Relaxed surfaces of Si2O3H2 (P321)

Miller indices refer to the conventional cell with roughly a = 5.1 Å, c = 4.4 Å. A slab's termination, or an adsorbate's site, needn't be the most stable one. Unless it was free, the lattice is the bulk crystal's, which may come from another functional.

A (0001) slab (6 H, 9 O and 6 Si atoms), relaxed in r2SCAN:
21
Lattice="5.0639 0 0 -2.532 4.3855 0 0 0 27.3799" pbc="T T F"
H 0 2.924 6.862
Si 0 2.924 8.329
O 2.961 0 8.873
O 1.052 1.821 8.873
O -1.481 2.564 8.873
Si 2.532 1.462 9.418
H 2.532 1.462 10.885
H 0 2.924 11.679
Si 0 2.924 13.147
O 2.963 0 13.69
O 1.051 1.82 13.69
O -1.481 2.566 13.69
Si 2.532 1.462 14.232
H 2.532 1.462 15.7
H 0 2.924 16.494
Si 0 2.924 17.962
O 2.961 0 18.506
O 1.051 1.822 18.506
O -1.48 2.564 18.506
Si 2.532 1.462 19.051
H 2.532 1.462 20.518
